Relaxed structures: amorphous SiO2/HfO2 with an oxide layer of 75% Ti and 25% Ba

Each slab has the added oxide between SiO2 below and HfO2 above. Learned potentials melted, quenched and relaxed it. DFT then relaxed only its middle, for up to 12 steps.

A slab (Ba2Hf24O110Si24Ti6), relaxed in r2SCAN:
166
Lattice="10.5 0 0 0 10.5 0 0 0 29" pbc="T T F"
O 0.204 5.249 5.075
O 2.096 7.242 5.208
O 9.776 2.42 5.33
O 10 7.893 5.43
O 7.37 8.236 5.413
O 7.091 1.838 5.475
O 4.869 7.239 5.544
O 8.949 10.359 5.539
Si 0.604 6.722 5.695
Si 10.411 3.842 5.912
Si 8.625 1.405 5.961
Si 8.78 8.806 6.012
O 4.255 3.054 6.08
Si 3.409 7.758 6.053
O 3.461 9.398 6.077
Si 6.324 7.329 6.266
Si 5.748 2.313 6.363
O 1.421 3.504 6.495
O 7.015 5.874 6.455
O 9.135 4.276 6.824
O 5.224 0.851 6.884
Si 2.862 2.906 7.001
Si 3.783 0.12 7.108
O 2.651 1.291 7.071
O 6.499 3.457 7.235
Si 7.624 4.631 7.279
O 0.657 6.54 7.313
O 3.221 7.095 7.531
O 8.755 1.414 7.605
O 6.136 8.044 7.729
O 8.639 8.682 7.66
Si 1.826 6.92 8.354
O 3.176 3.6 8.46
Si 7.291 8.768 8.619
O 3.758 9.966 8.569
O 7.843 4.937 8.842
O 7.026 10.352 8.867
Si 8.188 1.04 9.047
O 1.597 8.354 9.058
O 1.976 5.733 9.41
O 7.474 2.349 9.635
Si 2.601 9.496 9.66
Si 3.02 4.54 9.777
O 9.546 0.936 9.923
O 7.369 7.986 9.99
O 1.578 0.191 10.052
Si 7.836 3.852 10.065
O 4.517 5.134 10.077
Si 0.244 0.518 10.918
O 9.247 4.046 10.87
O 3.25 8.899 11.037
O 2.487 3.862 11.138
O 6.69 4.143 11.13
Si 5.42 5.075 11.411
O 9.053 6.673 11.363
Si 7.466 7.364 11.456
O 9.985 9.803 11.667
O 6.123 6.51 11.785
Si 9.5 5.191 11.984
O 3.066 6.429 12.006
O 0.747 1.514 12.102
Si 2.726 7.977 12.288
O 1.131 8.064 12.545
O 4.675 4.277 12.643
O 0.471 5.252 12.591
Ti 9.782 8.337 12.61
O 7.818 8.398 12.596
Ti 2.291 4.902 12.734
O 3.402 1.408 12.768
O 8.401 5.157 13.183
Si 1.849 1.553 13.305
Ti 4.742 2.514 13.333
O 6.433 1.84 13.374
O 3.372 8.493 13.735
O 1.787 3.032 14.011
O 1.535 0.347 14.395
O 2.914 5.37 14.392
O 9.661 8.556 14.387
O 8.184 0.131 14.452
Si 7.498 1.579 14.577
O 8.708 2.713 14.591
Ti 8.322 4.523 14.854
Ti 2.137 9.122 14.985
O 4.377 2.705 15.059
Si 8.528 9.28 15.289
O 1.204 7.64 15.483
O 6.725 4.591 15.618
Ba 4.999 6.899 15.683
Hf 2.677 3.949 15.809
O 7.36 8.333 15.881
O 6.847 1.716 16.031
O 9.23 5.52 16.055
O 2.979 9.253 16.548
Ba 10.274 1.618 16.557
O 1.284 5.079 16.673
Ti 0.395 6.568 16.685
O 9.263 9.701 16.703
Hf 5.628 3.106 16.773
O 4.236 4.599 16.827
O 2.161 2.445 17.125
O 9.424 6.972 18.022
Hf 7.977 8.692 17.978
O 9.65 3.773 18.053
Hf 8.265 5.228 18.077
O 1.272 7.348 18.231
O 6.663 10.117 18.161
O 4.913 1.945 18.325
O 6.66 3.977 18.299
O 6.823 6.964 18.31
O 1.19 0.17 18.431
Hf 2.466 8.959 18.575
Hf 2.78 1.825 18.871
O 3.996 7.696 18.898
O 3.651 10.482 19.404
O 9.229 9.03 19.591
Hf 5.629 0.209 19.675
O 3.481 3.467 19.744
O 9.314 1.77 19.792
Hf 5.395 3.527 19.924
Hf 0.011 7.045 19.869
Hf 5.548 7.173 19.892
Hf 10.374 0.157 19.983
Hf 10.224 3.625 19.965
O 8.979 5.345 19.959
O 1.293 1.988 20.356
O 1.011 5.35 20.365
O 1.265 8.787 20.386
O 6.361 8.893 20.437
O 6.399 1.868 20.473
O 6.112 5.345 20.463
O 5.223 0.119 22.071
O 10.474 0.12 22.07
O 5.223 3.619 22.073
O 10.473 3.618 22.068
O 5.223 7.118 22.069
O 10.472 7.124 22.069
O 2.502 0.123 22.265
O 7.752 0.116 22.27
O 2.501 3.622 22.266
O 7.75 3.615 22.266
O 2.501 7.124 22.262
O 7.751 7.12 22.268
Hf 1.387 5.373 22.55
Hf 1.387 1.872 22.553
Hf 6.636 1.866 22.556
Hf 6.637 5.367 22.555
Hf 1.384 8.873 22.551
Hf 6.636 8.868 22.556
Hf 3.97 0.12 23.656
Hf 9.224 0.118 23.658
Hf 3.973 3.621 23.658
Hf 9.224 3.617 23.653
Hf 3.971 7.121 23.653
Hf 9.223 7.121 23.656
O 0.018 1.872 24.026
O 5.267 1.868 24.03
O 0.019 5.373 24.023
O 5.269 5.372 24.029
O 0.015 8.873 24.025
O 5.261 8.868 24.023
O 2.825 1.872 24.082
O 8.077 1.869 24.083
O 2.827 5.373 24.077
O 8.079 5.367 24.078
O 2.82 8.873 24.081
O 8.072 8.869 24.089

A slab (Ba2Hf24O110Si24Ti6), relaxed in r2SCAN:
166
Lattice="10.5 0 0 0 10.5 0 0 0 29" pbc="T T F"
O 7.592 0.254 5.277
O 5.003 0.852 5.268
O 8.409 8.034 5.282
O 10.147 10.115 5.503
O 2.281 0.068 5.554
O 4.732 4.597 5.717
O 7.334 5.437 5.655
O 6.743 2.852 5.823
Si 8.635 9.6 5.805
Si 6.46 1.243 5.938
O 3.147 2.494 6.021
O 2.041 4.934 5.991
Si 3.574 0.929 6.066
O 9.927 5.965 6.088
Si 8.407 6.592 6.113
Si 6.264 4.363 6.273
Si 3.355 4.049 6.406
Si 0.918 10.482 6.452
Si 0.693 5.272 6.859
O 0.814 1.424 7.174
O 8.428 9.501 7.414
O 3.861 0.274 7.542
O 6.341 0.931 7.53
O 0.218 3.897 7.523
O 7.872 6.981 7.605
O 5.873 8.886 7.721
O 0.94 9.397 7.656
O 6.105 4.55 7.904
O 3.555 4.084 8.031
O 1.153 6.205 8.086
Si 7.405 8.448 8.11
Si 5.293 10.36 8.182
Si 0.314 2.493 8.264
O 9.287 2.164 8.658
Si 4.897 4.13 8.945
Si 0.884 9.391 9.267
O 1.192 2.351 9.627
O 4.963 2.655 9.645
Si 1.058 6.561 9.647
O 0.231 7.948 9.638
O 7.547 8.578 9.686
O 5.244 0.024 9.774
O 2.406 9.392 9.858
O 0.071 0.063 10.016
Si 8.494 2.547 10.05
O 7.841 4.049 10.248
O 5.322 5.084 10.223
O 7.273 1.532 10.273
Si 5.681 1.45 10.444
O 2.501 6.847 10.35
O 0.358 5.416 10.588
Si 0.498 1.446 10.847
Si 6.763 5.022 11.017
Si 2.717 8.323 11.05
O 9.604 2.269 11.197
O 7.388 6.495 11.237
Si 7.738 8.082 11.194
O 4.187 8.493 11.634
O 9.257 8.288 11.661
O 5.281 1.187 11.986
Si 0.692 4.821 12.052
O 1.229 0.98 12.177
O 1.462 3.471 12.16
O 1.648 8.546 12.244
O 6.84 8.966 12.187
Ti 5.242 9.782 12.393
O 6.582 4.498 12.573
Ti 10.457 8.813 12.858
O 9.725 4.991 13.051
O 1.455 5.857 13.11
Ti 1.664 2.203 13.671
O 9.701 10.156 13.784
Ti 7.845 4.952 13.898
O 10.11 7.438 14.021
Si 0.158 5.963 14.111
O 4.865 9.853 14.065
O 2.94 1.092 14.326
Ba 5.18 2.478 14.46
O 0.398 2.502 14.838
O 2.599 3.637 14.838
O 7.696 3.631 14.982
O 7.463 6.159 15.198
O 7.561 9.302 15.244
Si 9.023 9.994 15.235
Ba 3.343 6.267 15.354
O 1.679 9.31 15.424
O 0.29 5.277 15.525
Hf 3.526 10.132 15.626
O 9.215 0.843 16.038
Ti 1.238 3.699 16.107
O 9.765 8.664 16.1
O 4.39 8.388 16.249
O 5.28 4.424 16.317
O 4.691 0.995 16.59
Si 0.818 8.799 16.692
Hf 7.8 8.058 16.784
Hf 7.262 4.64 16.859
O 2.281 4.822 17.309
O 1.581 7.489 17.254
O 0.349 2.742 17.556
O 8.484 6.233 17.62
O 8.05 2.891 17.717
O 0.47 9.958 17.807
O 3.016 9.995 17.839
O 8.276 9.782 17.886
Hf 9.465 1.18 17.973
O 2.964 2.552 17.968
Hf 4.257 4.279 18.172
O 6.38 8.05 18.168
Hf 4.377 8.35 18.226
O 3.989 6.367 18.274
Ti 4.178 1.096 18.37
O 6.269 4.699 18.616
O 5.247 2.474 19.035
Hf 1.944 6.33 19.058
O 5.262 10.119 19.113
Hf 1.456 2.984 19.341
O 0.472 4.9 19.36
Hf 7.122 3.035 19.53
Hf 9.343 6.282 19.506
O 0.373 7.562 19.493
Hf 7.156 9.614 19.498
Hf 1.637 9.942 19.491
O 0.363 1.197 19.581
O 8.035 1.086 19.766
O 2.94 8.207 19.837
O 3.006 4.474 19.888
O 2.918 0.973 19.959
O 8.271 7.989 20.033
O 8.413 4.511 20.055
O 1.731 2.804 21.605
O 6.98 2.807 21.616
O 1.728 6.308 21.61
O 6.975 6.31 21.622
O 1.726 9.799 21.605
O 6.974 9.803 21.618
O 4.26 2.803 21.806
O 9.507 2.805 21.811
O 4.258 6.303 21.803
O 9.504 6.305 21.81
O 4.255 9.801 21.812
O 9.503 9.8 21.814
Hf 3.146 1.052 22.089
Hf 8.394 1.053 22.1
Hf 3.144 4.553 22.088
Hf 8.392 4.554 22.103
Hf 3.141 8.051 22.091
Hf 8.388 8.053 22.105
Hf 0.484 2.801 23.194
Hf 5.729 2.802 23.2
Hf 0.479 6.302 23.196
Hf 5.724 6.302 23.203
Hf 0.483 9.799 23.195
Hf 5.728 9.801 23.203
O 1.777 1.049 23.559
O 4.582 1.054 23.622
O 7.024 1.054 23.571
O 9.837 1.053 23.623
O 1.778 4.548 23.562
O 7.024 4.55 23.578
O 4.581 4.555 23.62
O 9.836 4.555 23.625
O 4.581 8.049 23.622
O 9.835 8.05 23.627
O 1.778 8.055 23.569
O 7.024 8.057 23.583

A slab (Ba2Hf24O110Si24Ti6), relaxed in r2SCAN:
166
Lattice="10.5 0 0 0 10.5 0 0 0 29" pbc="T T F"
O 1.678 7.81 5.116
O 2.26 10.498 5.349
O 1.025 2.388 5.559
O 1.518 5.007 5.614
O 9.948 6.637 5.581
O 4.038 8.484 5.768
O 7.526 5.428 5.887
Si 1.042 6.544 5.898
Si 2.509 8.99 5.874
Si 2.102 1.363 6.224
O 3.497 2.172 6.214
O 5.216 6.1 6.249
O 5.747 3.474 6.289
Si 0.705 3.779 6.334
O 9.637 4.157 6.307
O 5.687 0.768 6.374
Si 9.001 5.64 6.436
Si 6.244 4.941 6.735
Si 4.978 2.168 6.828
Si 4.938 7.596 6.777
O 6.199 8.6 7.049
O 2.074 9.091 7.427
O 1.365 6.654 7.497
Si 6.011 10.142 7.515
O 1.629 1.094 7.773
O 0.963 3.523 7.936
O 8.922 6.267 7.928
O 4.189 7.248 8.145
O 7.383 0.137 8.183
O 9.574 1.588 8.232
O 6.573 4.87 8.342
Si 1.471 7.997 8.422
O 4.911 2.234 8.472
O 4.709 10.22 8.541
Si 0.591 2.062 8.576
O 10.448 8.305 8.849
Si 8.236 1.189 9.051
O 7.386 2.617 9.158
Si 9.407 7.106 9.251
Si 4.611 1.025 9.498
Si 7.424 4.196 9.543
Si 3.97 7.097 9.733
O 2.458 7.775 9.751
O 9.003 4.191 9.946
O 8.013 7.577 9.947
O 0.711 1.882 10.158
O 10.282 6.284 10.372
O 5.372 7.636 10.416
O 3.308 0.922 10.456
O 3.921 5.638 10.458
O 8.271 0.646 10.581
O 5.744 1.315 10.581
O 6.826 5.286 10.665
Si 6.796 6.928 10.826
Si 9.854 4.911 11.126
O 3.219 3.386 11.233
Si 6.927 0.763 11.506
O 0.534 3.937 11.64
Si 0.483 2.306 11.705
Si 3.204 1.877 11.769
Si 3.971 4.705 11.784
O 6.414 9.844 11.998
O 8.945 5.151 12.434
O 7.083 7.245 12.42
O 1.777 1.631 12.489
O 9.729 1.723 12.47
O 5.304 4.035 12.509
O 6.95 1.875 12.74
O 4.299 1.655 12.966
O 3.269 5.552 12.977
Si 5.61 2.642 13.323
Ti 8.272 6.344 13.596
Hf 6.551 9.119 13.807
O 9.885 7.264 13.88
O 8.449 9.814 13.882
Hf 9.458 1.023 14.317
O 5.075 7.83 14.409
Si 3.15 5.302 14.577
O 2.614 3.783 14.843
O 7.302 5.411 14.799
O 5.742 2.831 14.92
O 0.233 10.076 14.896
Ba 3.025 10.346 14.914
O 5.677 10.479 14.944
O 10.367 2.661 15.042
Ti 9.552 8.57 15.031
O 7.648 7.824 15.068
O 2.257 6.466 15.265
O 4.605 5.304 15.364
Ti 5.976 6.743 15.505
O 8.001 1.287 15.729
Hf 1.282 3.153 16.27
Ti 6.312 1.012 16.386
Ba 8.414 3.803 16.509
Hf 4.791 3.622 16.648
O 10.266 7.779 16.56
O 4.279 1.585 16.708
O 1.82 1.26 16.784
O 0.277 4.831 16.822
Hf 1.178 6.507 16.907
O 5.776 7.351 17.135
O 2.913 4.154 17.367
O 6.416 2.573 17.52
O 9.651 10.042 17.749
O 6.107 10.295 17.776
O 10.294 2.376 17.868
O 5.894 4.906 17.858
Ti 0.522 0.629 18.063
Hf 3.43 1.313 18.537
O 2.345 6.647 18.538
O 2.281 9.978 18.476
Hf 5.887 6.697 19.031
O 4.422 2.997 19.198
O 1.925 2.436 19.261
O 7.374 8.168 19.289
Hf 2.696 4.411 19.369
O 8.252 2.963 19.496
Hf 6.398 3.667 19.464
O 4.622 8.248 19.517
Hf 9.174 9.161 19.479
Ti 6.032 9.703 19.474
Hf 2.449 8.373 19.624
O 0.462 8.242 19.711
O 4.476 0.308 19.948
O 0.204 0.641 19.909
Hf 10.167 2.876 19.852
O 0.714 4.689 19.885
O 7.301 5.467 19.929
O 7.691 0.069 20.006
O 4.336 5.519 20
O 2.482 4.154 21.596
O 5.985 4.154 21.598
O 9.485 4.155 21.599
O 2.484 9.404 21.585
O 5.981 9.406 21.586
O 9.484 9.409 21.584
O 2.483 1.43 21.78
O 5.983 1.431 21.783
O 9.483 1.435 21.781
O 2.484 6.678 21.791
O 5.985 6.678 21.789
O 9.484 6.681 21.779
Hf 0.733 0.316 22.067
Hf 4.232 0.314 22.066
Hf 7.734 0.317 22.066
Hf 0.733 5.563 22.08
Hf 4.234 5.564 22.081
Hf 7.734 5.563 22.081
Hf 2.484 2.896 23.176
Hf 5.984 2.896 23.178
Hf 9.484 2.897 23.179
Hf 2.484 8.152 23.172
Hf 5.985 8.153 23.172
Hf 9.484 8.151 23.166
O 0.733 9.442 23.538
O 4.232 9.443 23.539
O 7.73 9.442 23.535
O 0.733 1.747 23.598
O 4.232 1.748 23.596
O 7.733 1.747 23.6
O 0.735 4.19 23.552
O 4.232 4.189 23.55
O 7.733 4.189 23.554
O 0.729 7.002 23.602
O 4.234 7.003 23.605
O 7.737 7.003 23.602

A slab (Ba2Hf24O110Si24Ti6), relaxed in r2SCAN:
166
Lattice="10.5 0 0 0 10.5 0 0 0 29" pbc="T T F"
O 0.426 2.668 5.092
O 3.056 2.138 5.215
O 5.72 2.302 5.157
O 8.345 2.953 5.245
O 6.562 4.777 5.723
Si 6.883 3.196 5.853
Si 4.426 1.811 6.005
Si 1.737 2.535 6.048
Si 9.728 3.36 5.953
O 4.343 6.039 6.047
O 10.031 4.957 6.078
O 3.531 8.483 6.126
O 1.696 6.511 6.226
O 4.562 0.267 6.382
Si 3.181 6.99 6.627
O 1.871 3.975 6.817
Si 5.746 5.693 6.772
Si 0.891 5.282 6.918
O 1.403 1.349 7.124
Si 4.098 9.515 7.248
O 6.633 6.939 7.26
O 4.299 2.592 7.428
O 6.863 2.815 7.447
O 9.836 2.84 7.507
O 9.449 0.381 7.982
Si 0.095 1.511 8.08
O 5.412 4.876 8.133
O 5.341 8.984 8.137
Si 5.512 3.273 8.247
O 3.284 7.019 8.262
O 7.892 8.933 8.309
O 2.936 9.624 8.4
O 0.522 5.616 8.456
Si 6.588 8.017 8.464
Si 8.425 10.225 9.047
Si 2.654 8.225 9.21
O 7.069 0.577 9.308
O 1.041 7.968 9.389
O 0.653 1.927 9.536
Si 0.226 6.578 9.717
O 5.708 2.765 9.773
O 6.533 7.351 9.906
O 9.114 6.683 10.011
Si 6.218 1.357 10.441
O 9.258 9.839 10.395
O 3.419 8.249 10.618
Si 7.721 6.877 10.884
O 4.827 0.681 10.956
Si 1.223 2.138 11.024
O 0.868 6.048 11.126
O 2.102 0.801 11.347
O 2.345 3.352 11.31
O 7.295 1.388 11.636
O 7.149 5.56 11.586
O 10.379 2.35 11.929
Si 9.263 9.125 11.853
Si 3.586 0.644 12.003
O 8.034 8.061 11.958
Si 3.735 8.191 12.222
O 4.918 4.141 12.321
O 0.086 8.28 12.259
Si 3.416 3.527 12.547
Si 0.975 6.939 12.488
Ti 8.699 2.027 12.632
Si 6.478 4.609 12.701
O 5.073 7.565 12.733
O 3.611 9.753 12.795
O 7.666 3.495 12.883
O 2.464 7.38 12.864
O 9.118 10.34 12.911
O 3.692 1.954 13.033
O 2.62 4.288 13.78
O 0.511 6.007 13.756
O 6.436 5.275 14.18
O 9.015 1.677 14.463
O 6.78 10.365 14.522
Si 1.265 4.845 14.621
Ti 8.521 10.261 14.743
O 0.319 3.527 14.813
Ba 5.837 7.804 15.031
O 8.883 8.497 15.178
O 5.812 2.658 15.522
Ba 3.073 2.321 15.741
Ti 6.501 4.503 15.869
Ti 6.314 1.031 16.032
Ti 9.826 2.522 15.967
O 1.575 5.253 16.132
O 4.803 0.119 16.322
O 8.258 3.571 16.408
O 4.844 5.125 16.354
O 8.23 0.51 16.486
O 0.659 1.37 16.51
Ti 9.964 7.906 16.544
O 7.37 5.966 16.691
O 0.834 8.956 16.651
O 10.039 6.299 17.73
O 2.973 1.133 18.035
O 6.369 1.234 18.024
O 10.153 3.594 18.004
O 9.176 8.69 17.973
O 2.912 3.762 18.087
Hf 8.382 4.901 18.094
Hf 1.269 10.492 18.104
O 6.386 4.072 18.21
Hf 1.253 5.116 18.25
O 2.882 6.34 18.177
O 3.007 9.143 18.173
O 6.359 9.102 18.152
Hf 4.498 5.062 18.315
Hf 4.628 10.395 18.434
Hf 8.041 10.449 18.506
O 9.89 0.663 18.566
O 4.907 6.641 19.505
O 8.065 6.564 19.485
Hf 2.845 7.781 19.591
Hf 9.975 2.374 19.707
Hf 2.913 2.471 19.681
Hf 6.394 2.608 19.656
Hf 9.854 7.67 19.654
Hf 6.469 7.825 19.698
O 1.039 6.556 19.79
O 1.27 1.333 19.861
O 4.695 1.373 19.886
O 8.035 1.412 19.94
O 1.028 9.085 19.867
O 8.28 3.892 19.993
O 1.184 3.89 20.074
O 4.617 3.91 20.108
O 4.652 9.119 20.137
O 8.163 9.131 20.168
O 2.904 2.757 21.761
O 6.412 2.755 21.764
O 9.902 2.757 21.764
O 2.903 8.009 21.754
O 6.407 8.004 21.756
O 9.901 8.008 21.753
O 2.906 0.035 21.95
O 6.405 0.032 21.945
O 9.901 0.035 21.948
O 2.901 5.281 21.957
O 6.404 5.281 21.956
O 9.9 5.282 21.956
Hf 1.149 4.168 22.246
Hf 4.652 4.169 22.248
Hf 1.151 9.421 22.234
Hf 4.654 9.418 22.237
Hf 8.153 9.415 22.233
Hf 8.152 4.164 22.251
Hf 2.904 1.504 23.343
Hf 6.405 1.497 23.343
Hf 9.902 1.5 23.343
Hf 2.9 6.757 23.34
Hf 6.403 6.754 23.342
Hf 9.9 6.756 23.339
O 1.154 2.795 23.718
O 4.652 2.795 23.717
O 8.153 2.792 23.726
O 1.149 8.048 23.706
O 4.648 8.049 23.712
O 8.152 8.047 23.712
O 8.151 0.348 23.764
O 1.152 0.353 23.762
O 4.657 0.353 23.766
O 1.149 5.607 23.77
O 4.652 5.609 23.77
O 8.15 5.605 23.773

A slab (Ba2Hf24O110Si24Ti6), relaxed in r2SCAN:
166
Lattice="10.5 0 0 0 10.5 0 0 0 29" pbc="T T F"
O 8.34 2.939 5.122
O 9.342 5.638 5.361
O 2.795 9.296 5.552
O 4.373 0.968 5.71
O 0.444 3.66 5.72
O 0.24 7.899 5.685
Si 9.357 4.074 5.808
O 2.63 5.498 5.826
O 7.881 7.636 6.082
O 5.598 9.187 6.132
Si 9.432 7.019 6.229
O 2.979 3.093 6.327
O 5.832 3.13 6.25
Si 4.148 9.952 6.257
O 5.072 6.774 6.42
Si 1.552 8.604 6.425
Si 7.42 2.819 6.53
Si 1.805 4.212 6.452
Si 4.413 2.364 6.558
Si 6.339 7.835 6.696
Si 3.541 6.37 6.875
O 8.438 3.956 7.206
O 2.469 7.542 7.289
O 0.802 9.751 7.288
O 7.462 1.465 7.463
O 9.897 6.681 7.769
O 3.784 10.035 7.85
O 1.189 4.68 7.909
O 4.423 2.023 8.146
O 3.766 5.393 8.149
O 6.7 7.83 8.274
Si 0.62 0.262 8.528
O 9.77 1.144 8.514
O 1.883 1.278 8.528
Si 3.447 0.871 8.711
Si 0.252 5.694 8.77
Si 8.202 1.289 8.918
O 1.126 6.758 9.598
O 7.84 2.669 9.69
O 5.824 5.761 9.691
Si 4.242 5.484 9.75
Si 6.633 7.165 9.751
O 0.648 9.797 9.798
O 7.928 0.064 9.954
O 9.944 4.925 9.96
O 3.815 0.612 10.209
O 8.104 6.732 10.218
O 3.543 6.82 10.378
O 4.012 4.232 10.814
O 5.965 8.141 10.836
Si 2.021 6.924 10.917
Si 8.953 5.666 11.076
Si 7.597 2.918 11.276
Si 0.759 9.684 11.392
Si 8.294 0.092 11.573
O 6.049 2.818 11.65
O 8.174 4.368 11.701
O 1.488 8.27 11.695
Si 3.424 0.514 11.766
O 1.792 0.346 11.877
O 9.749 9.931 11.937
O 8.424 1.682 11.964
O 1.83 5.792 12.029
Ba 1.007 3.124 12.142
Si 4.603 3.346 12.13
Si 5.758 8.934 12.238
O 4.318 9.74 12.152
O 3.601 2.048 12.27
O 9.609 6.504 12.265
O 7.1 9.865 12.336
Ti 0.636 6.408 13.406
O 4.639 3.982 13.595
O 5.52 8.094 13.584
O 0.453 4.783 13.945
O 10.47 2.192 14.126
O 5.116 0.41 14.232
O 2.577 10.01 14.388
O 1.092 7.534 14.683
Ti 4.375 9.319 14.697
O 7.789 1.036 15.01
Ti 9.624 0.968 15.151
O 2.562 3.579 15.202
O 10.328 9.84 15.194
Si 4.174 3.747 15.262
Ba 7.177 6.416 15.588
Ti 1.614 9.14 15.626
Ti 6.138 0.841 15.716
Hf 0.557 3.681 15.716
O 4.918 2.393 15.905
O 4.773 5.066 15.989
O 9.628 5.069 16.149
O 3.375 8.501 16.098
O 5.645 9.46 16.126
O 10.258 1.952 16.565
O 1.257 9.83 17.45
O 6.443 0.885 17.575
O 0.952 4.018 17.666
O 5.927 7.028 17.674
O 8.619 7.25 17.832
O 0.648 7.156 17.908
Hf 4.557 8.692 17.885
O 3.801 0.189 17.976
O 3.501 3.618 18.003
O 6.046 3.709 17.958
O 9.024 0.189 18.077
O 3.425 6.987 18.069
O 8.88 3.552 18.219
Hf 4.705 5.34 18.175
Hf 9.948 5.463 18.151
Hf 4.786 2.027 18.276
Hf 10.038 8.843 18.329
Ti 9.783 1.924 18.416
O 6.144 9.045 19.216
Hf 2.225 0.049 19.318
O 0.884 1.784 19.26
Hf 7.32 0.214 19.388
Hf 2.061 3.682 19.407
Hf 7.241 7.207 19.371
Hf 7.293 3.717 19.493
Hf 2 7.084 19.479
O 0.847 5.366 19.734
O 6.106 5.492 19.697
O 6.101 1.896 19.817
O 8.614 5.502 19.815
O 0.852 8.939 19.8
O 3.407 8.87 19.786
O 3.339 1.876 19.879
O 8.629 1.853 19.943
O 3.381 5.316 19.904
O 8.612 8.883 19.886
O 7.477 0.147 21.549
O 7.477 3.646 21.548
O 7.478 7.145 21.548
O 2.226 0.147 21.559
O 2.226 3.646 21.558
O 2.227 7.145 21.559
O 10.003 0.141 21.75
O 10.004 3.643 21.749
O 10.005 7.143 21.747
O 4.752 0.141 21.753
O 4.752 3.641 21.753
O 4.752 7.14 21.752
Hf 3.639 1.892 22.045
Hf 8.891 1.892 22.033
Hf 3.639 5.391 22.045
Hf 8.891 5.392 22.033
Hf 3.64 8.891 22.044
Hf 8.891 8.891 22.033
Hf 0.974 0.14 23.141
Hf 6.228 0.14 23.135
Hf 0.973 3.641 23.141
Hf 6.228 3.64 23.135
Hf 0.973 7.141 23.14
Hf 6.227 7.14 23.134
O 2.268 1.895 23.518
O 7.521 1.894 23.506
O 2.268 5.391 23.517
O 7.52 5.393 23.504
O 2.268 8.894 23.515
O 7.52 8.893 23.503
O 5.081 1.89 23.566
O 10.327 1.891 23.561
O 5.08 5.391 23.566
O 10.327 5.393 23.563
O 5.08 8.89 23.566
O 10.326 8.89 23.563
